Relaxed surfaces of Ta4Ru5Rh (C2/m)

Miller indices refer to the conventional cell with roughly a = 14.4 Å, b = 4.2 Å, c = 5.5 Å, beta = 109.9°. A slab's termination, or an adsorbate's site, needn't be the most stable one. Unless it was free, the lattice is the bulk crystal's, which may come from another functional.

A (510) slab (4 Rh, 20 Ru and 16 Ta atoms), relaxed in RPBE:
40
Lattice="5.5008 0 0 -2.4599 12.5983 0 0 0 22.1088" pbc="T T F"
Ta 0.058 6.989 7.532
Ta -1.821 9.519 7.549
Ta 1.832 4.307 7.624
Rh 0.327 1.801 7.702
Ru 2.737 7.018 7.705
Ru 0.977 9.501 7.71
Ru -0.828 11.902 7.704
Ru 3.051 1.881 7.807
Ru 4.557 4.532 7.789
Ta 1.896 12.089 7.937
Ru 0.873 5.851 9.746
Ru -0.851 8.34 9.687
Ta 1.784 0.729 9.797
Ta -0.023 3.282 9.8
Ta 3.589 5.901 9.831
Rh 3.306 10.86 9.94
Ru 2.697 3.395 9.981
Ta 1.835 8.501 9.981
Ru 0.535 10.915 9.977
Ru 4.446 0.868 10.174
Ru -0.824 4.745 11.935
Ru 0.925 2.218 12.128
Ru 0.627 7.296 12.132
Ta -0.673 9.71 12.128
Rh 3.357 7.351 12.169
Ta 3.645 2.33 12.308
Ta 1.837 4.883 12.312
Ta 3.074 12.31 12.278
Ru 2.012 9.871 12.422
Ru 0.289 12.36 12.363
Ta -0.734 6.122 14.172
Ru 4.565 1.081 14.32
Ru 0.571 3.731 14.301
Rh 3.295 3.811 14.407
Ru 1.99 6.309 14.405
Ru 0.184 8.71 14.399
Ru -1.575 11.193 14.404
Ta 1.79 1.305 14.485
Ta 2.983 8.691 14.56
Ta 1.104 11.222 14.576

A (510) slab with O added as an adsorbate (1 O, 4 Rh, 20 Ru and 16 Ta atoms), relaxed in RPBE with the first 20 atoms held:
41
Lattice="5.5008 0 0 -2.4599 12.5983 0 0 0 22.1088" pbc="T T F"
Ta 0.058 6.989 6.282
Ta -1.821 9.519 6.299
Ta 1.832 4.307 6.374
Rh 0.327 1.801 6.452
Ru 4.557 4.532 6.539
Ru 2.737 7.018 6.455
Ru 0.977 9.501 6.46
Ru -0.828 11.902 6.454
Ru 3.051 1.881 6.557
Ta 1.896 12.089 6.687
Ru -0.851 8.34 8.437
Ta 1.784 0.729 8.547
Ru 0.873 5.851 8.496
Ta -0.023 3.282 8.55
Ta 3.589 5.901 8.581
Ru 2.697 3.395 8.731
Ta 1.835 8.501 8.731
Ru 0.535 10.915 8.727
Rh 3.306 10.86 8.69
Ru 4.446 0.868 8.924
Ru -0.824 4.729 10.676
Ru 0.925 2.218 10.872
Ru 0.615 7.296 10.865
Rh 3.344 7.334 10.89
Ta -0.688 9.717 10.884
Ta 3.64 2.324 11.048
Ta 3.062 12.3 11.044
Ta 1.839 4.888 11.064
Ru 0.294 12.358 11.098
Ru 2.014 9.871 11.198
Ta -0.796 6.113 12.902
Ru 0.547 3.727 13.042
Ru 4.572 1.093 13.063
Ru 0.063 8.674 13.098
Ta 1.807 1.294 13.223
Rh 3.274 3.806 13.164
Ru 1.939 6.312 13.157
Ru -1.404 11.301 13.201
Ta 2.976 8.706 13.365
Ta 1.168 11.237 13.422
O 2.538 10.267 14.536

A (510) slab with CO added as an adsorbate (1 C, 1 O, 4 Rh, 20 Ru and 16 Ta atoms), relaxed in RPBE with the first 20 atoms held:
42
Lattice="5.5008 0 0 -2.4599 12.5983 0 0 0 22.1088" pbc="T T F"
Ta 0.058 6.989 6.282
Ta -1.821 9.519 6.299
Ta 1.832 4.307 6.374
Rh 0.327 1.801 6.452
Ru 4.557 4.532 6.539
Ru 2.737 7.018 6.455
Ru 0.977 9.501 6.46
Ru -0.828 11.902 6.454
Ru 3.051 1.881 6.557
Ta 1.896 12.089 6.687
Ru -0.851 8.34 8.437
Ta 1.784 0.729 8.547
Ru 0.873 5.851 8.496
Ta -0.023 3.282 8.55
Ta 3.589 5.901 8.581
Ru 2.697 3.395 8.731
Ta 1.835 8.501 8.731
Ru 0.535 10.915 8.727
Rh 3.306 10.86 8.69
Ru 4.446 0.868 8.924
Ru -0.813 4.751 10.693
Ru 0.946 2.211 10.877
Ru 0.621 7.294 10.896
Rh 3.343 7.343 10.907
Ta -0.675 9.71 10.877
Ta 3.67 2.322 11.047
Ta 1.849 4.878 11.048
Ta 3.068 12.31 11.025
Ru 0.29 12.358 11.114
Ru 2.012 9.87 11.18
Ta -0.741 6.132 12.924
Ru 4.535 1.081 13.084
Rh 3.287 3.846 13.097
Ru 2.002 6.338 13.128
Ta 1.788 1.296 13.218
Ru 0.526 3.73 13.207
Ru 0.18 8.709 13.152
Ru -1.571 11.206 13.151
Ta 3.001 8.708 13.328
Ta 1.102 11.219 13.333
C 0.683 4.022 15.056
O 0.794 4.163 16.212

A (510) slab with CO added as an adsorbate (1 C, 1 O, 4 Rh, 20 Ru and 16 Ta atoms), relaxed in RPBE with the first 20 atoms held:
42
Lattice="5.5008 0 0 -2.4599 12.5983 0 0 0 22.1088" pbc="T T F"
Ta 0.058 6.989 6.282
Ta -1.821 9.519 6.299
Ta 1.832 4.307 6.374
Rh 0.327 1.801 6.452
Ru 4.557 4.532 6.539
Ru 2.737 7.018 6.455
Ru 0.977 9.501 6.46
Ru -0.828 11.902 6.454
Ru 3.051 1.881 6.557
Ta 1.896 12.089 6.687
Ru -0.851 8.34 8.437
Ta 1.784 0.729 8.547
Ru 0.873 5.851 8.496
Ta -0.023 3.282 8.55
Ta 3.589 5.901 8.581
Ru 2.697 3.395 8.731
Ta 1.835 8.501 8.731
Ru 0.535 10.915 8.727
Rh 3.306 10.86 8.69
Ru 4.446 0.868 8.924
Ru -0.814 4.745 10.685
Ru 0.951 2.21 10.881
Ru 0.627 7.292 10.884
Rh 3.348 7.347 10.912
Ta -0.675 9.704 10.87
Ta 3.069 12.306 11.016
Ta 3.671 2.323 11.055
Ta 1.849 4.87 11.073
Ru 0.294 12.355 11.11
Ru 2.011 9.871 11.176
Ta -0.754 6.153 12.923
Ru 4.539 1.068 13.076
Ru 0.55 3.756 13.118
Ru 0.176 8.713 13.143
Ru -1.568 11.203 13.144
Ta 1.794 1.248 13.209
Rh 3.319 3.854 13.202
Ru 1.985 6.337 13.154
Ta 2.987 8.703 13.324
Ta 1.11 11.208 13.331
C 1.695 3.675 14.69
O 1.926 3.627 15.856

A (510) slab with H added as an adsorbate (1 H, 4 Rh, 20 Ru and 16 Ta atoms), relaxed in RPBE with the first 20 atoms held:
41
Lattice="5.5008 0 0 -2.4599 12.5983 0 0 0 22.1088" pbc="T T F"
Ta 0.058 6.989 6.282
Ta -1.821 9.519 6.299
Ta 1.832 4.307 6.374
Rh 0.327 1.801 6.452
Ru 4.557 4.532 6.539
Ru 2.737 7.018 6.455
Ru 0.977 9.501 6.46
Ru -0.828 11.902 6.454
Ru 3.051 1.881 6.557
Ta 1.896 12.089 6.687
Ru -0.851 8.34 8.437
Ta 1.784 0.729 8.547
Ru 0.873 5.851 8.496
Ta -0.023 3.282 8.55
Ta 3.589 5.901 8.581
Ru 2.697 3.395 8.731
Ta 1.835 8.501 8.731
Ru 0.535 10.915 8.727
Rh 3.306 10.86 8.69
Ru 4.446 0.868 8.924
Ru -0.822 4.738 10.697
Ru 0.929 2.216 10.883
Ru 0.636 7.298 10.883
Rh 3.359 7.352 10.917
Ta -0.672 9.71 10.871
Ta 3.075 12.308 11.02
Ta 3.649 2.322 11.05
Ta 1.842 4.876 11.064
Ru 0.291 12.358 11.108
Ru 2.013 9.877 11.172
Ta -0.728 6.147 12.928
Ru 4.56 1.074 13.062
Ru 0.574 3.754 13.068
Ru 0.184 8.713 13.145
Ru -1.567 11.202 13.149
Ta 1.793 1.292 13.228
Rh 3.331 3.841 13.168
Ru 2.002 6.322 13.152
Ta 2.984 8.701 13.312
Ta 1.105 11.221 13.326
H 1.857 3.221 14.221

A (510) slab with H added as an adsorbate (1 H, 4 Rh, 20 Ru and 16 Ta atoms), relaxed in RPBE with the first 20 atoms held:
41
Lattice="5.5008 0 0 -2.4599 12.5983 0 0 0 22.1088" pbc="T T F"
Ta 0.058 6.989 6.282
Ta -1.821 9.519 6.299
Ta 1.832 4.307 6.374
Rh 0.327 1.801 6.452
Ru 4.557 4.532 6.539
Ru 2.737 7.018 6.455
Ru 0.977 9.501 6.46
Ru -0.828 11.902 6.454
Ru 3.051 1.881 6.557
Ta 1.896 12.089 6.687
Ru -0.851 8.34 8.437
Ta 1.784 0.729 8.547
Ru 0.873 5.851 8.496
Ta -0.023 3.282 8.55
Ta 3.589 5.901 8.581
Ru 2.697 3.395 8.731
Ta 1.835 8.501 8.731
Ru 0.535 10.915 8.727
Rh 3.306 10.86 8.69
Ru 4.446 0.868 8.924
Ru -0.824 4.746 10.68
Ru 0.927 2.212 10.882
Ru 0.634 7.302 10.883
Rh 3.361 7.35 10.922
Ta -0.668 9.713 10.876
Ta 3.077 12.311 11.023
Ta 3.646 2.339 11.058
Ta 1.838 4.889 11.052
Ru 0.306 12.36 11.113
Ru 2.016 9.871 11.171
Ta -0.727 6.117 12.927
Ru 4.522 1.07 13.095
Ru 0.556 3.749 13.057
Ru 0.185 8.702 13.143
Ru -1.576 11.19 13.145
Rh 3.285 3.805 13.158
Ru 1.995 6.296 13.151
Ta 1.813 1.283 13.253
Ta 2.982 8.681 13.31
Ta 1.105 11.209 13.333
H 0.135 2.09 14.144

A (510) slab with N added as an adsorbate (1 N, 4 Rh, 20 Ru and 16 Ta atoms), relaxed in RPBE with the first 20 atoms held:
41
Lattice="5.5008 0 0 -2.4599 12.5983 0 0 0 22.1088" pbc="T T F"
Ta 0.058 6.989 6.282
Ta -1.821 9.519 6.299
Ta 1.832 4.307 6.374
Rh 0.327 1.801 6.452
Ru 4.557 4.532 6.539
Ru 2.737 7.018 6.455
Ru 0.977 9.501 6.46
Ru -0.828 11.902 6.454
Ru 3.051 1.881 6.557
Ta 1.896 12.089 6.687
Ru -0.851 8.34 8.437
Ta 1.784 0.729 8.547
Ru 0.873 5.851 8.496
Ta -0.023 3.282 8.55
Ta 3.589 5.901 8.581
Ru 2.697 3.395 8.731
Ta 1.835 8.501 8.731
Ru 0.535 10.915 8.727
Rh 3.306 10.86 8.69
Ru 4.446 0.868 8.924
Ru -0.831 4.754 10.679
Ru 0.903 2.255 10.855
Ru 0.645 7.301 10.872
Rh 3.376 7.37 10.949
Ta -0.668 9.736 10.885
Ta 3.595 2.326 11.031
Ta 1.84 4.893 11.046
Ta 3.088 12.32 11.042
Ru 1.995 9.882 11.126
Ru 0.296 12.378 11.129
Ta -0.728 6.094 12.927
Ru 4.724 1.189 12.996
Ru 0.593 3.764 13.056
Rh 3.321 3.754 13.144
Ru 0.145 8.699 13.122
Ru 1.996 6.266 13.159
Ru -1.72 11.094 13.173
Ta 2.89 8.68 13.287
Ta 1.861 1.23 13.372
Ta 1.086 11.257 13.434
N -0.291 12.237 14.452

A (510) slab with N added as an adsorbate (1 N, 4 Rh, 20 Ru and 16 Ta atoms), relaxed in RPBE with the first 20 atoms held:
41
Lattice="5.5008 0 0 -2.4599 12.5983 0 0 0 22.1088" pbc="T T F"
Ta 0.058 6.989 6.282
Ta -1.821 9.519 6.299
Ta 1.832 4.307 6.374
Rh 0.327 1.801 6.452
Ru 4.557 4.532 6.539
Ru 2.737 7.018 6.455
Ru 0.977 9.501 6.46
Ru -0.828 11.902 6.454
Ru 3.051 1.881 6.557
Ta 1.896 12.089 6.687
Ru -0.851 8.34 8.437
Ta 1.784 0.729 8.547
Ru 0.873 5.851 8.496
Ta -0.023 3.282 8.55
Ta 3.589 5.901 8.581
Ru 2.697 3.395 8.731
Ta 1.835 8.501 8.731
Ru 0.535 10.915 8.727
Rh 3.306 10.86 8.69
Ru 4.446 0.868 8.924
Ru -0.824 4.722 10.682
Ru 0.915 2.219 10.869
Ru 0.605 7.297 10.869
Rh 3.338 7.325 10.883
Ta -0.696 9.723 10.901
Ta 3.632 2.314 11.04
Ta 1.839 4.891 11.055
Ta 3.055 12.295 11.061
Ru 0.287 12.361 11.085
Ru 2.001 9.86 11.167
Ta -0.811 6.116 12.9
Ru 0.543 3.73 13.035
Ru 4.569 1.118 13.063
Ru 0.077 8.67 13.105
Ta 1.81 1.267 13.22
Rh 3.274 3.808 13.15
Ru 1.91 6.285 13.152
Ru -1.439 11.314 13.215
Ta 2.965 8.725 13.384
Ta 1.187 11.221 13.439
N 2.582 10.295 14.482
